Relaxed structures from a DFT study of a regular O atom near the interface of amorphous HfO2 on amorphous InGaZnO4

They can include metastable forms and reference structures, such as a clean host or a free molecule. Learned potentials proposed many of the starting structures, and made any amorphous part.

A reaction's end (Ga20HHf40In20O160Zn20, charge +1), relaxed in HSE06:
261
Lattice="11 0 0 0 11 0 0 0 26.3517" pbc="T T T"
O 7.874 1.05 0.054
O 6.049 8.413 0.103
In 1.733 9.325 0.228
O 4.378 5.729 0.43
O 5.199 0.085 0.467
Ga 0.905 4.341 0.721
O 3.436 8.28 0.673
In 9.525 2.154 0.847
O 10.431 5.613 0.876
Zn 5.252 2.018 0.989
O 0.195 7.997 1.127
Zn 6.942 7.415 1.521
O 7.672 9.78 1.518
O 7.177 5.367 1.662
In 4.868 9.555 1.798
In 9.725 9.601 1.813
In 1.914 1.053 1.886
O 0.777 10.305 1.869
O 0.85 2.88 2.022
O 1.852 5.398 1.991
Zn 7.285 0.585 2.062
Ga 9.004 5.474 2.133
O 3.68 2.155 2.2
In 3.642 6.604 2.188
O 8.759 7.398 2.202
O 6.624 2.399 2.387
Ga 0.658 6.792 2.46
O 9.279 0.889 2.635
O 9.268 3.668 2.606
O 5.372 7.733 2.773
O 3.246 10.463 2.809
Zn 2.929 3.765 2.901
Zn 6.164 4.189 2.884
O 1.989 7.845 3.131
O 5.877 10.816 3.395
O 4.497 4.876 3.47
Ga 1.704 9.644 3.549
O 10.459 5.97 3.64
Zn 4.284 0.944 3.692
Zn 8.171 2.461 3.827
In 0.103 3.87 3.784
O 10.205 9.284 3.908
O 1.227 0.603 4.101
In 9.052 7.581 4.332
O 7.658 5.985 4.548
In 10.196 0.366 4.567
O 1.979 4.014 4.601
In 5.785 7.166 4.736
Ga 6.857 10.355 4.844
O 3.689 6.829 4.928
O 6.802 3.256 5.045
O 7.298 8.618 5.046
O 8.188 0.642 5.234
O 10.186 2.653 5.171
O 3.765 1.719 5.383
O 2.09 9.461 5.416
In 3.628 4.83 5.538
Ga 7.243 4.802 5.896
In 2.038 0.664 6.072
Zn 5.458 2.142 6.063
Ga 2.996 8.015 6.084
O 5.977 0.065 6.314
O 5.632 5.614 6.309
O 10.956 10.749 6.49
O 9.689 7.578 6.592
O 4.717 8.468 6.732
Zn 0.484 8.887 6.786
Ga 10.611 3.047 6.919
H 8.935 8.118 6.878
Ga 7.737 0.938 7.082
O 1.715 7.399 7.246
O 0.024 4.791 7.382
O 8.279 4.872 7.429
Ga 4.857 10.147 7.461
O 0.991 1.944 7.574
O 3.273 4.541 7.559
O 6.479 2.207 7.714
Ga 9.69 6.025 7.704
Zn 5.561 6.975 7.726
O 3.117 10.726 7.695
O 9.188 2.151 7.766
O 8.469 10.519 8.02
Zn 1.72 5.617 8.076
In 10.38 0.386 8.432
O 7.217 7.327 8.66
O 0.587 9.521 8.838
In 7.775 3.423 8.954
O 5.734 10.425 9.02
Zn 2.006 2.291 9.15
Ga 4.191 4.553 9.249
O 4.507 6.455 9.253
In 7.514 9.239 9.321
Ga 2.363 10.028 9.262
O 10.225 6.668 9.363
Zn 5.473 1.39 9.457
O 3.915 2.704 9.537
O 6.094 4.492 9.989
O 3.602 8.916 10.009
O 2.372 5.424 10.082
Ga 10.878 8.351 10.107
O 2.104 0.497 10.264
O 7.145 1.95 10.318
O 10.068 0.889 10.386
In 6.311 6.607 10.542
O 8.993 3.965 10.617
Ga 3.14 7.145 10.554
O 9.245 9.019 10.617
Ga 9.588 5.694 10.828
O 1.329 2.786 10.925
O 1.373 7.903 11.082
O 6.427 8.769 11.082
Ga 4.867 9.838 11.133
O 4.97 0.664 11.281
In 8.331 0.699 11.412
Zn 0.622 0.615 11.563
In 3.344 1.872 11.564
Ga 1.679 4.433 11.621
O 8.138 6.453 11.62
Zn 6.764 3.369 11.72
O 10.983 5.23 11.913
O 4.521 6.734 11.858
O 3.456 3.943 12.138
In 9.862 3.259 12.501
In 8.584 8.463 12.576
O 0.251 9.941 12.554
O 4.212 9.412 12.81
O 7.933 2.192 12.91
Ga 4.437 5.239 12.894
Ga 1.037 8.327 12.973
O 8.016 10.509 13.015
O 10.766 1.563 13.178
O 6.158 4.542 13.151
O 2.61 1.029 13.305
O 10.371 7.489 13.363
O 1.994 6.702 13.451
Zn 5.526 8.299 13.535
O 1.131 3.916 13.588
Zn 7.728 5.809 13.74
O 7.221 7.65 13.848
O 9.371 4.63 13.995
Zn 10.31 10.729 13.982
Hf 0.216 5.734 14.143
Zn 3.246 10.344 14.156
Hf 1.423 2.131 14.476
Hf 7.412 0.974 14.641
O 4.244 5.531 14.718
O 1.831 8.866 14.738
O 5.646 2.267 15.084
Hf 2.977 7.155 15.271
O 4.706 8.221 15.349
Hf 5.648 4.245 15.413
O 8.966 10.895 15.377
O 0.66 0.323 15.511
O 8.428 2.362 15.728
O 7.329 5.194 15.678
O 6.083 10.836 15.732
O 2.869 2.63 15.844
O 1.636 5.68 15.823
O 0.085 2.794 15.934
O 10.192 6.015 15.921
O 3.329 10.756 16.057
Hf 9.173 4.276 16.205
Hf 4.519 1.266 16.535
Hf 9.993 1.164 16.579
Hf 1.305 9.742 16.726
Hf 5.845 9.041 16.798
O 7.514 8.039 16.947
O 2.396 7.867 17.137
O 10.804 8.261 17.139
O 5.375 4.289 17.345
Hf 0.592 6.411 17.449
Hf 1.759 3.352 17.488
O 10.878 4.338 17.656
O 10.483 10.607 17.811
O 5.096 7.416 17.928
O 5.848 1.473 18.045
O 8.304 4.622 17.97
Hf 9.043 8.752 18.145
Hf 6.748 6.114 18.17
O 9.332 1.974 18.307
O 3.469 2.28 18.258
O 2.254 10.262 18.358
O 2.099 5.148 18.55
O 5.097 9.93 18.524
O 7.957 10.398 18.556
O 1.032 1.983 18.665
Hf 3.543 8.503 19.02
Hf 5.215 3.213 19.155
O 8.129 7.187 19.215
Hf 9.829 3.767 19.309
O 10.589 6.135 19.327
Hf 9.677 0.404 19.647
Hf 6.313 0.255 19.747
Hf 2.557 0.842 19.685
O 5.842 5.288 19.711
O 1.67 7.769 19.691
O 9.988 8.985 19.969
O 6.834 2.502 20.173
O 4.554 1.274 20.372
Hf 1.379 5.766 20.372
O 0.528 0.175 20.618
O 8.644 4.767 20.551
O 2.994 9.921 20.617
O 0.421 4.032 20.725
O 4.262 7.598 20.668
O 9.708 2.187 20.756
O 4.171 3.829 20.793
O 8.108 0.165 20.919
Hf 9.26 6.676 20.921
Hf 0.805 9.125 21.034
O 2.275 1.999 21.385
O 5.989 9.921 21.445
Hf 4.672 5.719 21.592
Hf 7.514 3.553 21.737
O 0.165 7.028 21.746
Hf 0.386 2.234 21.867
O 7.916 7.824 21.868
O 2.547 5.927 21.982
Hf 4.186 9.22 22.249
Hf 4.124 2.329 22.315
O 6.512 5.218 22.29
Hf 7.899 9.774 22.386
O 2.081 8.685 22.603
O 10.073 9.555 22.573
O 4.034 0.222 22.841
O 6.16 2.422 22.885
O 8.957 5.645 22.873
O 5.091 7.392 23.098
O 8.703 2.912 23.245
O 4.151 4.283 23.207
Hf 1.536 6.959 23.439
O 0.61 0.82 23.457
O 0.398 3.389 23.527
Hf 7.255 6.727 23.565
O 8.515 0.126 24.008
O 7.27 8.764 24.118
O 3.261 2.113 24.298
Hf 9.703 4.418 24.339
Hf 10.403 10.419 24.361
O 3.957 9.266 24.509
O 6.122 0.303 24.566
Hf 7.324 1.975 24.554
O 0.096 6.031 24.591
O 2.956 6.336 24.696
Hf 4.128 0.237 24.86
O 5.895 5.845 24.887
O 0.62 8.639 24.896
Hf 1.207 2.067 24.998
Hf 4.002 4.359 25.166
O 8.498 6.345 25.274
Hf 4.575 7.421 25.304
O 8.267 3.574 25.611
O 5.57 3.081 25.738
Hf 7.278 10.024 25.782
O 10.797 0.81 25.926
O 10.762 3.344 25.946
Hf 10.159 7.282 25.86
O 9.313 9.261 25.889
O 2.272 3.69 26.004
O 2.383 0.381 26.119
Zn 6.84 4.771 26.207
